Relaxed point defects in InBiO4 (P-421m)

Each is one defect in a periodic cell, named by the atoms that it adds and removes. Nearby atoms may have rearranged, and its site needn't be the most stable one. Unless it was free, the lattice is the bulk crystal's, which may come from another functional.

One interstitial Ag atom (AgBi8In8O32), relaxed in r2SCAN with the lattice free:
49
Lattice="4.976 4.975 6.6676 -4.9757 4.9747 -6.6677 -4.9757 4.9748 6.6677" pbc="T T T"
O -3.954 6.477 -4.139
O -3.411 4.049 -2.471
Bi -4.876 7.482 -2.483
O -0.77 3.454 -0.927
In -2.181 5.011 -0.867
O -3.772 6.689 -0.88
O -0.896 8.443 -0.892
O -5.864 8.451 -0.914
Ag -4.9 4.974 -0.003
In 0.081 2.467 0.801
O -3.179 3.845 0.848
In 0.07 7.481 0.8
In -4.937 7.695 0.834
O -1.422 5.939 0.88
O -8.369 8.976 0.86
O -3.38 9.105 0.894
O -3.976 6.463 2.438
O -0.874 3.427 2.547
Bi -2.389 4.951 2.452
O 1.026 6.521 2.547
O -0.87 8.446 2.529
Bi -7.454 9.912 2.479
Bi -2.346 9.986 2.479
O -5.906 8.422 2.591
O -3.893 11.475 2.591
O -3.373 8.942 4.045
O -6.426 10.956 4.045
O -3.396 4.029 4.106
O 1.623 4.022 4.09
O -1.471 5.926 4.09
Bi -4.863 7.395 4.157
Bi 0.052 7.441 4.184
O -1.413 10.874 4.197
Bi -4.937 12.503 4.157
O -4.054 11.469 5.741
In -2.431 4.968 5.835
In 2.583 4.98 5.835
O -3.928 6.48 5.775
O 1.04 6.472 5.754
O -1.052 8.234 5.788
In -2.643 9.912 5.801
O 3.545 5.947 7.528
In 0.113 7.228 7.501
O -3.402 8.984 7.548
O -1.645 11.079 7.516
O -1.444 5.818 7.562
O -0.848 8.46 9.106
Bi -2.435 9.972 9.12
O -1.428 10.895 10.774
